Relaxed surfaces of DyTlSe2 (R-3m)

Miller indices refer to the conventional cell with roughly a = 4.1 Å, c = 22.9 Å. A slab's termination, or an adsorbate's site, needn't be the most stable one. Unless it was free, the lattice is the bulk crystal's, which may come from another functional.

A (0001) slab (4 Dy, 8 Se and 4 Tl atoms), relaxed in r2SCAN+rVV10:
16
Lattice="4.0745 0 0 0 7.0572 0 0 0 30.5676" pbc="T T F"
Tl 0 0.074 7.905
Se 0 2.359 9.81
Se 2.037 5.888 9.779
Dy 2.037 1.196 11.397
Dy 0 4.689 11.403
Se 2.037 3.548 13.013
Se 0 7.04 13.002
Tl 0 2.336 15.315
Tl 2.037 5.897 15.252
Se 2.037 1.193 17.566
Se 0 4.686 17.555
Dy 2.037 3.545 19.164
Dy 0 7.037 19.17
Se 0 2.346 20.789
Se 2.037 5.874 20.758
Tl 2.037 1.103 22.663

A (0001) slab (6 Dy, 12 Se and 6 Tl atoms), relaxed in r2SCAN+rVV10 with the first 10 atoms held:
24
Lattice="4.0745 0 0 0 7.0572 0 0 0 38.1815" pbc="T T F"
Tl 0 2.352 15.284
Tl 2.037 5.881 15.284
Se 2.037 1.176 17.503
Se 0 4.705 17.503
Dy 0 0 19.091
Dy 2.037 3.529 19.091
Se 0 2.352 20.679
Se 2.037 5.881 20.679
Tl 2.037 1.176 22.898
Tl 0 4.705 22.898
Tl 0 0.08 7.906
Se 0 2.356 9.811
Se 2.037 5.882 9.776
Dy 2.037 1.186 11.399
Dy 0 4.687 11.402
Se 2.037 3.543 13.007
Se 0 7.037 13.008
Se 0 0.02 25.174
Se 2.037 3.514 25.175
Dy 0 2.37 26.78
Dy 2.037 5.871 26.782
Se 2.037 1.175 28.405
Se 0 4.702 28.371
Tl 0 6.977 30.275
